Relaxed surfaces of HfN2Mg (P3m1)

Miller indices refer to the conventional cell with roughly a = 3.3 Å, c = 5.3 Å. A slab's termination, or an adsorbate's site, needn't be the most stable one. Unless it was free, the lattice is the bulk crystal's, which may come from another functional.

A (01-12) slab (7 Hf, 7 Mg and 14 N atoms), relaxed in r2SCAN with the first 12 atoms held:
28
Lattice="3.2496 0 0 0 7.8231 0 0 0 27.2302" pbc="T T F"
N 1.625 5.428 11.409
Hf 0 4.079 11.456
N 1.625 2.438 11.804
Mg 0 1.031 11.912
Hf 1.625 6.104 13.41
N 0 7.452 13.364
N 0 4.463 13.759
Mg 1.625 3.056 13.867
N 1.625 1.654 15.318
Hf 0 0.305 15.365
N 1.625 6.488 15.714
Mg 0 5.08 15.821
N 1.625 1.278 7.556
Hf 0 0.021 7.751
N 1.625 6.207 7.955
Mg 0 4.921 8.088
Hf 1.625 2.109 9.437
N 0 3.43 9.424
N 0 0.407 9.838
Mg 1.625 6.835 10.014
Hf 1.625 2.335 17.318
N 0 3.694 17.266
N 0 0.681 17.659
Mg 1.625 7.075 17.828
Hf 0 4.398 19.221
N 1.625 5.631 19.214
Mg 0 1.42 19.648
N 1.625 2.643 19.56

A (11-20) slab (7 Hf, 7 Mg and 14 N atoms), relaxed in r2SCAN:
28
Lattice="5.4335 0 0 0 5.6284 0 0 0 24.7487" pbc="T T F"
Mg 2.928 0.622 7.501
N 1.025 1.148 7.471
Hf 5.379 2.893 7.686
N 4.119 4.604 7.655
Hf 0.068 0.083 8.95
N 4.113 1.873 9.028
N 1.018 3.78 9.118
Mg 3.022 3.708 9.159
Mg 3.044 0.896 10.744
N 1.02 0.968 10.735
Hf 0.078 2.858 10.794
N 4.084 4.672 10.783
Hf 0.051 0.04 12.374
N 4.119 1.884 12.374
N 1.049 3.77 12.374
Mg 3.06 3.763 12.374
Mg 3.044 0.896 14.005
N 1.02 0.968 14.014
Hf 0.078 2.858 13.954
N 4.084 4.672 13.965
Mg 3.022 3.708 15.589
N 1.018 3.78 15.63
N 4.113 1.873 15.721
Hf 0.068 0.083 15.799
Hf 5.379 2.893 17.063
N 4.119 4.604 17.094
Mg 2.928 0.622 17.248
N 1.025 1.148 17.277

A (01-11) slab (6 Hf, 6 Mg and 12 N atoms), relaxed in r2SCAN with the first 8 atoms held:
24
Lattice="3.2496 0 0 -1.6248 6.119 0 0 0 28.4226" pbc="T T F"
Mg 1.625 5.711 12.498
N 1.625 0.96 12.846
Hf 0 2.626 13.039
N 1.625 3.919 13.426
Mg 1.625 0.886 14.997
N 0 2.255 15.345
Hf 1.625 3.921 15.538
N 0 5.214 15.925
Mg 1.625 3.099 7.612
N 0 4.433 7.941
Hf 1.625 5.99 8.216
N 1.625 1.221 8.374
Mg 0 4.366 10.074
N 1.625 5.74 10.307
Hf 1.625 1.334 10.581
N 0 2.571 10.864
Mg 0 2.178 17.572
N 1.624 3.529 17.744
Hf 0 5.156 18.094
N 0 0.362 18.393
Mg 1.625 3.494 20.288
N 0 4.849 20.251
Hf -0.001 0.41 20.47
N 1.624 1.595 20.828

A (01-13) slab (7 Hf, 7 Mg and 14 N atoms), relaxed in r2SCAN with the first 10 atoms held:
28
Lattice="3.2496 0 0 -1.6248 10.0399 0 0 0 25.4872" pbc="T T F"
Hf 0 4.756 10.854
N 1.625 3.215 11.516
Mg 0 1.855 11.895
N 0 8.436 12.069
Hf 1.625 7.122 12.377
N 0 5.581 13.039
Mg 1.625 4.221 13.418
N 0 0.763 13.592
Hf 0 9.489 13.9
N 1.625 7.948 14.562
N 1.625 1.202 7.595
Hf 0 0.041 8.043
N 0 8.49 8.563
Mg 1.625 7.24 8.92
N 0 3.754 9.081
Hf 1.625 2.51 9.211
N 0 0.819 10.02
Mg 0 9.566 10.411
N 1.625 6.111 10.588
Mg 0 6.543 14.945
N 1.625 3.132 15.132
Hf 0 1.852 15.409
N 1.625 0.219 16.187
Mg 1.625 8.96 16.362
N 0 5.457 16.643
Hf 1.625 4.251 16.897
N 0 2.619 17.567
Mg 1.625 1.45 17.917

A (01-11) slab (24 Hf, 24 Mg and 48 N atoms), relaxed in r2SCAN with the first 44 atoms held:
96
Lattice="6.331 0 0 -2.9952 12.5629 0 0 0 29.9935" pbc="T T F"
Mg 5.937 0.105 12.498
Mg 0.44 3.245 12.498
Mg 1.274 6.386 12.498
Mg 2.108 9.527 12.498
N 1.345 1.324 12.846
N 2.179 4.465 12.846
N 3.013 7.605 12.846
N -2.484 10.746 12.846
Hf 3.372 2.467 13.039
Hf 4.206 5.607 13.039
Hf -1.291 8.748 13.039
Hf -0.457 11.889 13.039
N 4.205 0.564 13.426
N 5.039 3.705 13.426
N -0.458 6.846 13.426
N 0.376 9.987 13.426
Mg 1.274 1.343 14.997
Mg 2.108 4.484 14.997
Mg 2.942 7.624 14.997
Mg -2.555 10.765 14.997
N 3.013 2.562 15.345
N 3.847 5.703 15.345
N -1.65 8.844 15.345
N -0.816 11.984 15.345
Hf 4.206 0.564 15.538
Hf 5.04 3.705 15.538
Hf -0.457 6.846 15.538
Hf 0.377 9.986 15.538
N 5.873 1.803 15.925
N 0.376 4.943 15.925
N 1.21 8.084 15.925
N 2.044 11.225 15.925
Mg 2.942 2.581 17.496
Mg 3.776 5.722 17.496
Mg -1.721 8.863 17.496
Mg -0.887 12.003 17.496
N 3.847 0.66 17.843
N 4.681 3.8 17.843
N -0.816 6.941 17.843
N 0.018 10.082 17.843
Hf 5.874 1.802 18.037
Hf 0.377 4.943 18.037
Hf 1.211 8.084 18.037
Hf 2.045 11.225 18.037
Mg 4.309 3.863 7.713
Mg -1.207 7.067 7.725
Mg -0.342 10.293 7.71
N -0.358 5.186 7.932
N 0.467 8.288 7.928
N 5.274 2.096 7.961
N 1.406 11.286 7.969
Hf 6.07 0.108 8.196
Hf 0.775 3.091 8.228
Hf 1.545 6.304 8.237
Hf 2.415 9.485 8.229
N 2.492 4.428 8.375
N 3.293 7.502 8.379
N -2.187 10.673 8.382
N 1.547 1.23 8.452
Mg 5.059 2.03 10.05
Mg 1.217 11.461 10.04
Mg -0.423 5.14 10.066
Mg 0.413 8.319 10.067
N 5.939 0.094 10.318
N 0.514 3.25 10.34
N 1.317 6.384 10.32
N 2.165 9.505 10.333
Hf 1.73 1.207 10.488
Hf -2.115 10.663 10.532
Hf 2.558 4.352 10.559
Hf 3.394 7.508 10.553
N 3.347 2.489 10.895
N 4.183 5.62 10.9
N -1.323 8.756 10.892
N -0.497 11.875 10.902
N 1.226 3.042 18.332
N 2.07 6.22 18.418
N 2.87 9.292 18.417
N -2.594 12.431 18.372
Mg -0.944 6.78 19.987
Mg -0.067 10.31 19.959
Mg 3.876 0.692 20.166
N 5.634 1.848 20.236
Mg 4.71 3.759 20.214
N 0.115 5.013 20.221
N 1.742 11.311 20.197
Hf 1.328 2.988 20.411
N 0.667 8.279 20.403
Hf 2.101 6.102 20.501
Hf 2.754 9.37 20.477
Hf -2.533 12.47 20.453
N 2.04 1.107 20.754
N 2.879 4.307 20.776
N 3.703 7.514 20.987
N -1.843 10.459 20.993
Mg -1.086 8.693 21.707
